Relaxed structures: Fm-3m LiF(100) on I4mm BaSrTi2O6(110) [perovskite (100)]

4 cells of LiF(100) on 1 of BaSrTi2O6(110), with [01-1] along [1-11]; the film is strained by −0.1% and −0.6% in the plane and +0.4% along its normal. The learned potential PET-MAD placed the film on the substrate, for up to three pairs of terminations. DFT then relaxed up to 6 Å on each side of the interface, with the rest of the substrate held and the rest of the film rigid, and the same atoms of each slab alone.

The interface (5 Ba, 36 F, 36 Li, 30 O, 5 Sr and 10 Ti atoms), relaxed in r2SCAN+rVV10:
122
Lattice="5.5915 0 0 -0.0288 5.5914 0 0 0 50.4" pbc="T T F"
O 2.719 0.034 7.277
Ba 2.768 2.816 7.266
O 5.54 2.867 7.277
Sr 0 0.008 7.551
Ti 2.793 0.007 9.174
O 4.146 1.434 9.185
O 1.347 1.451 9.201
Ti -0.013 2.805 9.173
O 1.335 4.23 9.217
O 4.117 4.235 9.199
Ba 5.572 0.024 11.231
O 2.752 0.059 11.204
Sr 2.778 2.807 11.227
O 5.513 2.838 11.204
O 1.331 1.457 13.16
O 4.134 1.45 13.155
Ti -0.013 2.795 13.16
O 1.324 4.246 13.165
O 4.112 4.253 13.16
Ti 2.768 5.59 13.16
O 2.739 0.049 15.132
Sr 5.584 0.007 15.132
Ba 2.758 2.819 15.132
O 5.528 2.852 15.132
O 1.331 1.457 17.104
O 4.134 1.45 17.109
Ti -0.013 2.795 17.104
O 1.324 4.246 17.099
O 4.112 4.253 17.104
Ti 2.768 5.59 17.104
Ba 5.568 0.024 19.076
O 2.747 0.056 19.076
Sr 2.774 2.803 19.076
O 5.521 2.845 19.076
Ti 2.844 0.021 21.026
O 4.104 1.439 21.032
O 1.311 1.456 21.042
Ti 0.035 2.818 21.027
O 1.3 4.229 21.046
O 4.085 4.246 21.033
O 2.712 0.042 23.013
O 5.512 2.839 23.012
Sr 0.027 0.032 23.133
Ba 2.776 2.831 23.062
Ti 2.875 0.032 24.894
Ti 0.056 2.827 24.893
O 1.267 1.446 24.973
O 4.096 1.415 24.979
O 1.258 4.234 24.976
O 4.082 4.271 24.974
F 2.706 0.043 26.985
F 5.488 2.839 26.987
Li 1.299 1.422 27.083
Li 4.099 1.455 27.092
Li 4.09 4.225 27.09
Li 1.285 4.254 27.088
F 2.69 2.84 27.246
F 5.499 0.044 27.259
Li 5.499 0.044 29.131
F 1.302 1.441 29.147
F 4.096 1.444 29.145
Li 2.688 2.839 29.124
F 1.288 4.238 29.145
F 4.082 4.236 29.147
Li 2.706 0.044 29.199
Li 5.489 2.839 29.2
F 2.706 0.044 31.149
F 5.501 0.045 31.15
Li 1.3 1.442 31.146
Li 4.094 1.444 31.147
F 5.488 2.84 31.149
Li 1.286 4.238 31.146
Li 4.08 4.237 31.146
F 2.691 2.84 31.15
Li 2.705 0.045 33.142
Li 5.501 0.045 33.142
F 1.3 1.443 33.142
F 4.096 1.443 33.142
Li 2.691 2.841 33.142
Li 5.486 2.841 33.142
F 1.285 4.238 33.142
F 4.081 4.238 33.142
F 2.705 0.045 35.134
F 5.501 0.045 35.134
Li 1.3 1.443 35.134
Li 4.096 1.443 35.134
F 2.691 2.841 35.134
F 5.486 2.841 35.134
Li 1.285 4.238 35.134
Li 4.081 4.238 35.134
Li 2.705 0.045 37.126
Li 5.501 0.045 37.126
F 1.3 1.443 37.126
F 4.096 1.443 37.126
Li 2.691 2.841 37.126
Li 5.486 2.841 37.126
F 1.285 4.238 37.126
F 4.081 4.238 37.126
F 2.705 0.045 39.118
F 5.501 0.045 39.118
Li 1.3 1.443 39.118
Li 4.096 1.443 39.118
F 2.691 2.841 39.118
F 5.486 2.841 39.118
Li 1.285 4.238 39.118
Li 4.081 4.238 39.118
Li 2.709 0.046 41.122
Li 5.504 0.046 41.122
F 1.303 1.442 41.112
F 4.098 1.442 41.112
Li 2.694 2.842 41.122
Li 5.49 2.842 41.122
F 1.288 4.238 41.112
F 4.084 4.238 41.112
F 2.71 0.044 43.142
F 5.506 0.044 43.142
Li 1.302 1.441 43.06
Li 4.097 1.441 43.06
F 2.695 2.84 43.142
F 5.491 2.84 43.142
Li 1.287 4.236 43.06
Li 4.083 4.236 43.06

The strained slab of Fm-3m LiF(100) alone (36 F and 36 Li atoms), relaxed in r2SCAN+rVV10:
72
Lattice="5.5915 0 0 -0.0288 5.5914 0 0 0 30.24" pbc="T T F"
F 2.705 0.045 7.126
F 5.5 0.045 7.126
F 2.69 2.841 7.126
F 5.486 2.841 7.126
Li 1.298 1.442 7.185
Li 4.094 1.443 7.187
Li 1.283 4.236 7.186
Li 4.078 4.239 7.185
Li 2.703 0.046 9.13
Li 5.499 0.044 9.129
F 1.299 1.443 9.142
F 4.095 1.443 9.142
Li 2.689 2.841 9.132
Li 5.484 2.841 9.129
F 1.285 4.239 9.142
F 4.08 4.239 9.142
F 2.703 0.046 11.134
F 5.499 0.046 11.134
Li 1.295 1.444 11.134
Li 4.092 1.443 11.135
F 2.689 2.842 11.134
F 5.485 2.842 11.134
Li 1.282 4.239 11.134
Li 4.079 4.24 11.134
Li 2.702 0.047 13.129
Li 5.498 0.047 13.129
F 1.297 1.445 13.129
F 4.093 1.445 13.129
Li 2.688 2.843 13.129
Li 5.483 2.843 13.129
F 1.283 4.24 13.129
F 4.078 4.24 13.129
F 2.702 0.047 15.121
F 5.498 0.047 15.121
Li 1.297 1.445 15.121
Li 4.093 1.445 15.121
F 2.688 2.843 15.121
F 5.483 2.843 15.121
Li 1.283 4.24 15.121
Li 4.078 4.24 15.121
Li 2.702 0.047 17.113
Li 5.498 0.047 17.113
F 1.297 1.445 17.113
F 4.093 1.445 17.113
Li 2.688 2.843 17.113
Li 5.483 2.843 17.113
F 1.283 4.24 17.113
F 4.078 4.24 17.113
F 2.702 0.047 19.105
F 5.498 0.047 19.105
Li 1.297 1.445 19.105
Li 4.093 1.445 19.105
F 2.688 2.843 19.105
F 5.483 2.843 19.105
Li 1.283 4.24 19.105
Li 4.078 4.24 19.105
Li 2.706 0.048 21.109
Li 5.502 0.048 21.109
F 1.3 1.444 21.099
F 4.096 1.444 21.099
Li 2.691 2.844 21.109
Li 5.487 2.844 21.109
F 1.285 4.24 21.099
F 4.081 4.24 21.099
Li 1.299 1.443 23.047
Li 4.094 1.443 23.047
Li 1.284 4.239 23.047
Li 4.08 4.239 23.047
F 2.707 0.046 23.129
F 5.503 0.046 23.129
F 2.692 2.842 23.129
F 5.488 2.842 23.129

The interface (5 Ba, 36 F, 36 Li, 30 O, 5 Sr and 10 Ti atoms), relaxed in r2SCAN+rVV10:
122
Lattice="5.5915 0 0 -0.0288 5.5914 0 0 0 50.4" pbc="T T F"
O 4.052 1.434 7.089
O 1.283 1.476 7.096
O 1.266 4.208 7.083
O 4.03 4.243 7.101
Ti 2.86 0.03 7.202
Ti 0.057 2.826 7.199
Sr 2.8 2.828 8.923
Ba 5.584 0.033 9.003
O 2.732 0.042 9.06
O 5.501 2.837 9.059
O 1.295 1.448 11.044
O 4.104 1.436 11.026
O 1.292 4.233 11.041
O 4.089 4.255 11.032
Ti 2.846 0.019 11.053
Ti 0.034 2.813 11.053
O 2.739 0.049 12.998
Sr 5.584 0.007 12.998
Ba 2.758 2.819 12.998
O 5.528 2.852 12.998
O 1.331 1.457 14.97
O 4.134 1.45 14.975
Ti -0.013 2.795 14.97
O 1.324 4.246 14.965
O 4.112 4.253 14.97
Ti 2.768 5.59 14.97
Ba 5.568 0.024 16.942
O 2.747 0.056 16.942
Sr 2.774 2.803 16.942
O 5.521 2.845 16.942
O 1.331 1.457 18.913
O 4.134 1.45 18.908
Ti -0.013 2.795 18.913
O 1.324 4.246 18.918
O 4.112 4.253 18.913
Ti 2.768 5.59 18.913
Sr 5.583 0.017 20.848
O 2.734 0.045 20.875
Ba 2.757 2.823 20.851
O 5.532 2.848 20.875
Ti 2.792 0.024 22.892
O 1.336 1.441 22.869
O 4.139 1.438 22.857
Ti 5.572 2.819 22.892
O 1.333 4.229 22.873
O 4.126 4.245 22.861
Sr 2.776 2.82 24.577
Ba 5.57 0.033 24.783
O 2.756 0.053 24.8
O 5.505 2.835 24.799
Li 2.741 0.049 26.78
Li 5.517 2.839 26.78
F 1.332 1.449 27.195
F 4.125 1.447 27.208
F 1.31 4.247 27.204
F 4.106 4.238 27.198
Li 2.711 2.85 27.546
Li 5.521 0.047 27.586
Li 1.33 1.45 29.336
Li 4.12 1.453 29.327
Li 1.314 4.242 29.333
Li 4.103 4.239 29.338
F 2.732 0.051 29.353
F 5.528 0.051 29.37
F 2.716 2.847 29.354
F 5.514 2.846 29.353
Li 2.731 0.053 31.334
F 1.327 1.45 31.346
F 4.122 1.45 31.346
Li 5.512 2.846 31.334
F 1.312 4.245 31.347
F 4.107 4.244 31.346
Li 5.526 0.05 31.368
Li 2.717 2.847 31.367
F 2.731 0.052 33.345
F 5.526 0.052 33.345
Li 1.326 1.45 33.345
Li 4.121 1.45 33.345
F 2.716 2.848 33.345
F 5.512 2.848 33.345
Li 1.311 4.245 33.345
Li 4.107 4.245 33.345
Li 2.731 0.052 35.337
Li 5.526 0.052 35.337
F 1.326 1.45 35.337
F 4.121 1.45 35.337
Li 2.716 2.848 35.337
Li 5.512 2.848 35.337
F 1.311 4.245 35.337
F 4.107 4.245 35.337
F 2.731 0.052 37.329
F 5.526 0.052 37.329
Li 1.326 1.45 37.329
Li 4.121 1.45 37.329
F 2.716 2.848 37.329
F 5.512 2.848 37.329
Li 1.311 4.245 37.329
Li 4.107 4.245 37.329
Li 2.731 0.052 39.321
Li 5.526 0.052 39.321
F 1.326 1.45 39.321
F 4.121 1.45 39.321
Li 2.716 2.848 39.321
Li 5.512 2.848 39.321
F 1.311 4.245 39.321
F 4.107 4.245 39.321
F 2.733 0.051 41.314
F 5.529 0.051 41.314
Li 1.329 1.451 41.325
Li 4.125 1.451 41.325
F 2.719 2.847 41.314
F 5.515 2.847 41.314
Li 1.315 4.247 41.325
Li 4.111 4.247 41.325
Li 2.732 0.05 43.262
Li 5.528 0.05 43.262
F 1.33 1.449 43.345
F 4.126 1.449 43.345
Li 2.718 2.846 43.262
Li 5.514 2.846 43.262
F 1.316 4.245 43.345
F 4.112 4.245 43.345
